Relaxed structures: I4/mcm Mo2B(101) on I4/mmm Bi2O2Te(112)

2 cells of Mo2B(101) on 1 of Bi2O2Te(112), with [010] along [1-10]; the film is strained by +1.7% and −4.8% in the plane and +1.1% along its normal. The learned potential PET-MAD placed the film on the substrate, for up to three pairs of terminations. DFT then relaxed up to 6 Å on each side of the interface, with the rest of the substrate held and the rest of the film rigid, and the same atoms of each slab alone.

The interface (14 B, 18 Bi, 28 Mo, 18 O and 9 Te atoms), relaxed in r2SCAN+rVV10:
87
Lattice="5.6281 0 0 0 6.9438 0 0 0 48" pbc="T T F"
Bi 2.813 0.49 6.891
Te 5.622 2.127 7.148
O 1.483 5.734 7.326
O 4.141 5.734 7.325
Bi 2.811 4.105 8.022
Bi 5.626 6.269 8.854
Te 2.813 1.046 9.776
O 1.426 4.499 9.789
O 4.198 4.499 9.787
Bi -0.001 2.866 10.516
Bi 2.814 5.064 11.561
O 1.407 3.371 12.35
O 4.221 3.371 12.35
Te 0 6.842 12.35
Bi 2.814 1.677 13.138
Bi 0 3.924 14.134
O 1.407 2.23 14.922
O 4.221 2.23 14.922
Te 2.814 5.702 14.922
Bi 0 0.536 15.711
Bi 2.814 2.784 16.707
O 1.407 1.09 17.495
O 4.221 1.09 17.495
Te 0 4.562 17.495
Bi 2.814 6.34 18.283
Bi 0 1.643 19.279
Te 2.814 3.421 20.067
O 1.407 6.893 20.067
O 4.221 6.893 20.067
Bi 0 5.199 20.856
Bi 2.814 0.503 21.852
Te 0 2.281 22.64
O 1.407 5.753 22.64
O 4.221 5.753 22.64
Bi 2.908 4.048 23.514
Bi 0.026 6.379 24.324
Te 2.793 1.141 25.149
O 4.249 4.637 25.222
O 1.462 4.673 25.284
Bi 0.202 3.14 26.259
Bi 2.861 5.31 27.016
Te 0.168 0.013 27.73
O 1.717 3.578 27.896
O 4.694 4.261 27.881
Bi 3.377 1.747 28.361
Mo 4.656 3.932 29.785
Mo 1.653 0.32 29.898
Mo 1.721 3.293 30.212
B 5.585 1.927 30.366
B 2.776 5.346 30.358
Mo 4.591 6.699 30.365
Mo 3.632 1.829 31.591
Mo 0.845 5.245 31.642
B 5.562 3.121 31.823
B 2.753 6.604 31.831
Mo 0.94 1.141 32.255
Mo 3.75 4.603 32.263
Mo 1.76 3.303 33.43
Mo 4.575 6.779 33.411
B 2.757 1.278 33.816
B 5.565 4.761 33.844
Mo 4.615 2.632 34.012
Mo 1.808 6.109 34.011
Mo 0.894 1.269 35.268
Mo 3.708 4.741 35.268
B 2.753 2.673 35.568
B 5.567 6.145 35.568
Mo 3.706 0.604 35.863
Mo 0.892 4.076 35.863
Mo 4.638 2.715 37.099
Mo 1.824 6.187 37.099
B 5.575 0.581 37.289
B 2.761 4.053 37.289
Mo 1.782 2.035 37.689
Mo 4.596 5.507 37.689
Mo 3.763 0.762 38.862
Mo 0.949 4.234 38.862
B 5.595 2.238 39.301
B 2.781 5.71 39.301
Mo 0.818 0.05 39.511
Mo 3.632 3.522 39.511
Mo 1.802 2.129 40.728
Mo 4.615 5.601 40.728
B 5.579 3.443 40.817
B 2.765 6.915 40.817
Mo 4.497 1.449 41.157
Mo 1.683 4.921 41.157

The strained slab of I4/mcm Mo2B(101) alone (14 B and 28 Mo atoms), relaxed in r2SCAN+rVV10:
42
Lattice="5.6281 0 0 0 6.9438 0 0 0 25.6" pbc="T T F"
Mo 1.708 0.394 7.189
Mo 4.522 3.866 7.189
B 5.555 1.861 7.517
B 2.741 5.332 7.517
Mo 1.745 3.216 7.649
Mo 4.559 6.688 7.649
Mo 3.641 1.802 8.819
Mo 0.827 5.274 8.819
B 5.563 3.111 9.089
B 2.749 6.583 9.089
Mo 0.926 1.109 9.485
Mo 3.74 4.581 9.485
Mo 1.757 3.272 10.658
Mo 4.571 6.744 10.658
B 2.741 1.233 11.048
B 5.555 4.705 11.048
Mo 4.608 2.592 11.24
Mo 1.794 6.064 11.24
Mo 0.889 1.236 12.504
Mo 3.703 4.707 12.504
B 2.749 2.64 12.803
B 5.563 6.112 12.803
Mo 3.702 0.57 13.099
Mo 0.888 4.042 13.099
Mo 4.633 2.681 14.335
Mo 1.819 6.153 14.335
B 5.571 0.548 14.525
B 2.756 4.02 14.525
Mo 1.778 2.001 14.924
Mo 4.592 5.473 14.924
Mo 3.759 0.728 16.098
Mo 0.944 4.2 16.098
B 5.59 2.204 16.537
B 2.776 5.676 16.537
Mo 0.814 0.017 16.746
Mo 3.628 3.488 16.746
Mo 1.797 2.096 17.964
Mo 4.611 5.568 17.964
B 5.575 3.41 18.053
B 2.761 6.882 18.053
Mo 4.493 1.415 18.392
Mo 1.679 4.887 18.392
